Relaxed surfaces of Ni15Zn12Al2As2 (R-3m)

Miller indices refer to the conventional cell with roughly a = 4.0 Å, c = 83.0 Å. A slab's termination, or an adsorbate's site, needn't be the most stable one. Unless it was free, the lattice is the bulk crystal's, which may come from another functional.

A (0001) slab (2 Al, 2 As, 15 Ni and 12 Zn atoms, net moment 1.4 μB), relaxed in r2SCAN:
31
Lattice="4.0196 0 0 -2.0098 3.4811 0 0 0 38.5976" pbc="T T F"
As 0 0 7.002
Ni 0 2.321 7.731
Zn 2.01 1.16 8.563
Ni 0 0 9.379
Zn 0 2.321 10.208
Ni 2.01 1.16 11.064
Zn 0 0 11.862
Ni 0 2.321 12.708
Zn 2.01 1.16 13.518
Ni 0 0 14.354
Al 0 2.321 15.17
Ni 2.01 1.16 15.984
Zn 0 0 16.832
Ni 0 2.321 17.636
Zn 2.01 1.16 18.473
Ni 0 0 19.299
Zn 0 2.321 20.124
Ni 2.01 1.16 20.961
Zn 0 0 21.765
Ni 0 2.321 22.614
Al 2.01 1.16 23.427
Ni 0 0 24.244
Zn 0 2.321 25.079
Ni 2.01 1.16 25.89
Zn 0 0 26.736
Ni 0 2.321 27.533
Zn 2.01 1.16 28.39
Ni 0 0 29.218
Zn 0 2.321 30.034
Ni 2.01 1.16 30.867
As 0 0 31.595

A (0001) slab with H added as an adsorbate (6 Al, 6 As, 1 H, 45 Ni and 36 Zn atoms, net moment 0.3 μB), relaxed in r2SCAN with the first 48 atoms held:
94
Lattice="0 6.9622 0 -6.0294 3.4811 0 0 0 38.5976" pbc="T T F"
As 0 0 5.752
As -2.01 3.481 5.752
As -4.02 6.962 5.752
Ni -4.02 2.321 6.481
Ni 0 2.321 6.481
Ni -2.01 5.802 6.481
Zn -2.01 1.16 7.313
Zn -4.02 4.641 7.313
Zn 0 4.641 7.313
Ni 0 0 8.129
Ni -2.01 3.481 8.129
Ni -4.02 6.962 8.129
Zn -4.02 2.321 8.958
Zn 0 2.321 8.958
Zn -2.01 5.802 8.958
Ni -2.01 1.16 9.814
Ni -4.02 4.641 9.814
Ni 0 4.641 9.814
Zn 0 0 10.612
Zn -2.01 3.481 10.612
Zn -4.02 6.962 10.612
Ni -4.02 2.321 11.458
Ni 0 2.321 11.458
Ni -2.01 5.802 11.458
Zn -2.01 1.16 12.268
Zn -4.02 4.641 12.268
Zn 0 4.641 12.268
Ni 0 0 13.104
Ni -2.01 3.481 13.104
Ni -4.02 6.962 13.104
Al -4.02 2.321 13.92
Al 0 2.321 13.92
Al -2.01 5.802 13.92
Ni -2.01 1.16 14.734
Ni -4.02 4.641 14.734
Ni 0 4.641 14.734
Zn 0 0 15.582
Zn -2.01 3.481 15.582
Zn -4.02 6.962 15.582
Ni -4.02 2.321 16.386
Ni 0 2.321 16.386
Ni -2.01 5.802 16.386
Zn -2.01 1.16 17.223
Zn -4.02 4.641 17.223
Zn 0 4.641 17.223
Ni 0 0 18.049
Ni -2.01 3.481 18.049
Ni -4.02 6.962 18.049
Zn -4.02 2.321 18.874
Zn 0 2.32 18.873
Zn -2.01 5.802 18.874
Ni -2.01 1.161 19.708
Ni -4.019 4.641 19.71
Ni -0.001 4.641 19.708
Zn -2.009 3.481 20.519
Zn -4.019 6.963 20.513
Zn -0.001 6.961 20.513
Ni -4.02 2.322 21.364
Ni -6.027 5.801 21.361
Ni -2.011 5.802 21.364
Al -2.01 1.163 22.172
Al -4.019 4.641 22.175
Al -0.002 4.64 22.172
Ni -2.01 3.481 23.001
Ni -4.019 6.964 22.985
Ni -0.002 6.961 22.985
Zn -6.026 5.8 23.818
Zn -2.012 5.805 23.824
Zn -4.024 9.283 23.824
Ni -2.01 1.167 24.636
Ni -4.019 4.641 24.643
Ni -0.006 4.638 24.636
Zn -2.013 3.483 25.507
Zn -4.02 6.966 25.475
Zn -0.003 6.961 25.475
Ni -6.024 5.799 26.268
Ni -2.015 5.809 26.281
Ni -4.029 9.284 26.281
Zn -2.011 1.171 27.128
Zn -0.009 4.637 27.128
Zn -4.007 4.634 27.151
Ni -1.996 3.473 28.032
Ni -4.019 6.968 27.967
Ni -0.004 6.959 27.967
Zn -5.993 5.781 28.737
Zn -4.028 2.334 28.768
Zn -2.025 5.802 28.768
Ni -0.006 4.646 29.602
Ni -2.017 8.125 29.602
Ni -4.038 4.652 29.702
As -1.891 3.412 30.419
As -4.032 7.005 30.353
As -0.043 6.951 30.353
H -3.337 4.247 31.022

A (0001) slab with H added as an adsorbate (6 Al, 6 As, 1 H, 45 Ni and 36 Zn atoms, net moment 0.4 μB), relaxed in r2SCAN with the first 48 atoms held:
94
Lattice="0 6.9622 0 -6.0294 3.4811 0 0 0 38.5976" pbc="T T F"
As 0 0 5.752
As -2.01 3.481 5.752
As -4.02 6.962 5.752
Ni -4.02 2.321 6.481
Ni 0 2.321 6.481
Ni -2.01 5.802 6.481
Zn -2.01 1.16 7.313
Zn -4.02 4.641 7.313
Zn 0 4.641 7.313
Ni 0 0 8.129
Ni -2.01 3.481 8.129
Ni -4.02 6.962 8.129
Zn -4.02 2.321 8.958
Zn 0 2.321 8.958
Zn -2.01 5.802 8.958
Ni -2.01 1.16 9.814
Ni -4.02 4.641 9.814
Ni 0 4.641 9.814
Zn 0 0 10.612
Zn -2.01 3.481 10.612
Zn -4.02 6.962 10.612
Ni -4.02 2.321 11.458
Ni 0 2.321 11.458
Ni -2.01 5.802 11.458
Zn -2.01 1.16 12.268
Zn -4.02 4.641 12.268
Zn 0 4.641 12.268
Ni 0 0 13.104
Ni -2.01 3.481 13.104
Ni -4.02 6.962 13.104
Al -4.02 2.321 13.92
Al 0 2.321 13.92
Al -2.01 5.802 13.92
Ni -2.01 1.16 14.734
Ni -4.02 4.641 14.734
Ni 0 4.641 14.734
Zn 0 0 15.582
Zn -2.01 3.481 15.582
Zn -4.02 6.962 15.582
Ni -4.02 2.321 16.386
Ni 0 2.321 16.386
Ni -2.01 5.802 16.386
Zn -2.01 1.16 17.223
Zn -4.02 4.641 17.223
Zn 0 4.641 17.223
Ni 0 0 18.049
Ni -2.01 3.481 18.049
Ni -4.02 6.962 18.049
Zn -4.02 2.32 18.874
Zn 0 2.321 18.874
Zn -2.009 5.802 18.874
Ni -2.01 1.16 19.708
Ni -4.02 4.642 19.708
Ni 0 4.642 19.71
Zn 0 0.001 20.514
Zn -2.011 3.48 20.514
Zn -4.018 6.961 20.514
Ni 0 2.323 21.362
Ni -2.007 5.8 21.362
Ni -4.022 9.281 21.362
Al -2.01 1.16 22.17
Al -4.02 4.641 22.17
Al 0 4.641 22.176
Ni 0 0.002 22.989
Ni -2.012 3.48 22.989
Ni -4.018 6.961 22.989
Zn 0 2.323 23.822
Zn -2.008 5.8 23.822
Zn -4.022 9.282 23.822
Ni -2.01 1.16 24.632
Ni -4.02 4.642 24.632
Ni 0 4.641 24.646
Zn 0 0.004 25.481
Zn -2.013 3.479 25.482
Zn -4.016 6.96 25.482
Ni 0 2.33 26.279
Ni -2.002 5.797 26.28
Ni -4.027 9.279 26.28
Zn -2.01 1.16 27.118
Zn -4.02 4.641 27.118
Zn 0 4.641 27.164
Ni 0 0.018 27.978
Ni -2.026 3.472 27.978
Ni -4.003 6.953 27.978
Zn 0 2.359 28.77
Zn -1.976 5.783 28.771
Zn -4.053 9.264 28.771
Ni -2.009 1.161 29.579
Ni -4.02 4.642 29.579
Ni 0 4.641 29.81
As 0 0.065 30.362
As -2.067 3.449 30.363
As -3.962 6.93 30.363
H 0 4.614 31.256

A (0001) slab with CO added as an adsorbate (6 Al, 6 As, 1 C, 45 Ni, 1 O and 36 Zn atoms, net moment 0.6 μB), relaxed in r2SCAN with the first 48 atoms held:
95
Lattice="0 6.9622 0 -6.0294 3.4811 0 0 0 38.5976" pbc="T T F"
As 0 0 5.752
As -2.01 3.481 5.752
As -4.02 6.962 5.752
Ni -4.02 2.321 6.481
Ni 0 2.321 6.481
Ni -2.01 5.802 6.481
Zn -2.01 1.16 7.313
Zn -4.02 4.641 7.313
Zn 0 4.641 7.313
Ni 0 0 8.129
Ni -2.01 3.481 8.129
Ni -4.02 6.962 8.129
Zn -4.02 2.321 8.958
Zn 0 2.321 8.958
Zn -2.01 5.802 8.958
Ni -2.01 1.16 9.814
Ni -4.02 4.641 9.814
Ni 0 4.641 9.814
Zn 0 0 10.612
Zn -2.01 3.481 10.612
Zn -4.02 6.962 10.612
Ni -4.02 2.321 11.458
Ni 0 2.321 11.458
Ni -2.01 5.802 11.458
Zn -2.01 1.16 12.268
Zn -4.02 4.641 12.268
Zn 0 4.641 12.268
Ni 0 0 13.104
Ni -2.01 3.481 13.104
Ni -4.02 6.962 13.104
Al -4.02 2.321 13.92
Al 0 2.321 13.92
Al -2.01 5.802 13.92
Ni -2.01 1.16 14.734
Ni -4.02 4.641 14.734
Ni 0 4.641 14.734
Zn 0 0 15.582
Zn -2.01 3.481 15.582
Zn -4.02 6.962 15.582
Ni -4.02 2.321 16.386
Ni 0 2.321 16.386
Ni -2.01 5.802 16.386
Zn -2.01 1.16 17.223
Zn -4.02 4.641 17.223
Zn 0 4.641 17.223
Ni 0 0 18.049
Ni -2.01 3.481 18.049
Ni -4.02 6.962 18.049
Zn -4.02 2.322 18.875
Zn -6.028 5.801 18.875
Zn -2.011 5.801 18.875
Ni -2.01 1.16 19.706
Ni -4.02 4.641 19.717
Ni 0 4.641 19.706
Zn -2.006 3.479 20.515
Zn -4.02 6.966 20.515
Zn -0.004 6.96 20.515
Ni -4.02 2.328 21.364
Ni -6.023 5.798 21.364
Ni -2.016 5.798 21.364
Al -2.01 1.16 22.164
Al -4.02 4.641 22.189
Al 0 4.641 22.164
Ni -2.003 3.477 22.991
Ni -4.02 6.97 22.991
Ni -0.006 6.958 22.991
Zn -4.02 2.33 23.827
Zn -6.022 5.797 23.827
Zn -2.018 5.797 23.827
Ni -2.01 1.16 24.617
Ni 0 4.641 24.617
Ni -4.02 4.641 24.669
Zn -1.999 3.475 25.483
Zn -4.02 6.975 25.483
Zn -0.011 6.956 25.483
Ni -4.02 2.35 26.288
Ni -6.004 5.787 26.288
Ni -2.035 5.787 26.288
Zn -2.01 1.16 27.083
Zn 0 4.641 27.083
Zn -4.02 4.641 27.222
Ni -1.963 3.454 27.985
Ni -0.047 6.935 27.985
Ni -4.02 7.016 27.985
Zn -4.02 2.429 28.787
Zn -5.935 5.748 28.787
Zn -2.104 5.748 28.787
Ni -2.01 1.16 29.516
Ni 0 4.641 29.516
Ni -4.02 4.641 30.098
As -1.855 3.392 30.355
As -0.155 6.873 30.355
As -4.02 7.141 30.355
C -4.02 4.641 31.841
O -4.02 4.641 32.983

A (0001) slab (6 Al, 6 As, 45 Ni and 36 Zn atoms, net moment 6.5 μB), relaxed in r2SCAN with the first 48 atoms held:
93
Lattice="0 6.9622 0 -6.0294 3.4811 0 0 0 38.5976" pbc="T T F"
As 0 0 5.752
As -2.01 3.481 5.752
As -4.02 6.962 5.752
Ni -4.02 2.321 6.481
Ni 0 2.321 6.481
Ni -2.01 5.802 6.481
Zn -2.01 1.16 7.313
Zn -4.02 4.641 7.313
Zn 0 4.641 7.313
Ni 0 0 8.129
Ni -2.01 3.481 8.129
Ni -4.02 6.962 8.129
Zn -4.02 2.321 8.958
Zn 0 2.321 8.958
Zn -2.01 5.802 8.958
Ni -2.01 1.16 9.814
Ni -4.02 4.641 9.814
Ni 0 4.641 9.814
Zn 0 0 10.612
Zn -2.01 3.481 10.612
Zn -4.02 6.962 10.612
Ni -4.02 2.321 11.458
Ni 0 2.321 11.458
Ni -2.01 5.802 11.458
Zn -2.01 1.16 12.268
Zn -4.02 4.641 12.268
Zn 0 4.641 12.268
Ni 0 0 13.104
Ni -2.01 3.481 13.104
Ni -4.02 6.962 13.104
Al -4.02 2.321 13.92
Al 0 2.321 13.92
Al -2.01 5.802 13.92
Ni -2.01 1.16 14.734
Ni -4.02 4.641 14.734
Ni 0 4.641 14.734
Zn 0 0 15.582
Zn -2.01 3.481 15.582
Zn -4.02 6.962 15.582
Ni -4.02 2.321 16.386
Ni 0 2.321 16.386
Ni -2.01 5.802 16.386
Zn -2.01 1.16 17.223
Zn -4.02 4.641 17.223
Zn 0 4.641 17.223
Ni 0 0 18.049
Ni -2.01 3.481 18.049
Ni -4.02 6.962 18.049
Zn -4.02 2.321 18.876
Zn 0 2.321 18.876
Zn -2.01 5.802 18.876
Ni -2.01 1.16 19.711
Ni -4.02 4.641 19.71
Ni 0 4.641 19.711
Zn 0 0 20.518
Zn -2.01 3.481 20.518
Zn -4.02 6.962 20.518
Ni -4.02 2.321 21.366
Ni 0 2.321 21.366
Ni -2.01 5.802 21.366
Al -2.01 1.16 22.177
Al -4.02 4.641 22.176
Al 0 4.641 22.177
Ni 0 0 22.993
Ni -2.009 3.481 22.993
Ni -4.02 6.963 22.993
Zn -0.001 2.321 23.828
Zn -2.009 5.802 23.828
Zn -4.02 9.282 23.828
Ni -2.01 1.16 24.644
Ni -4.02 4.641 24.64
Ni 0 4.641 24.644
Zn -6.028 3.482 25.489
Zn -2.011 3.482 25.489
Zn -4.02 6.961 25.489
Ni -0.002 2.322 26.282
Ni -2.008 5.803 26.282
Ni -4.02 9.281 26.282
Zn -2.01 1.16 27.145
Zn -4.02 4.641 27.138
Zn 0 4.641 27.145
Ni 0 0 27.977
Ni -2.01 3.481 27.977
Ni -4.02 6.962 27.977
Zn -0.002 2.322 28.781
Zn -2.008 5.803 28.781
Zn -4.02 9.281 28.781
Ni -2.01 1.16 29.63
Ni -4.02 4.641 29.627
Ni 0 4.641 29.63
As -6.028 3.482 30.355
As -2.011 3.482 30.355
As -4.02 6.961 30.355
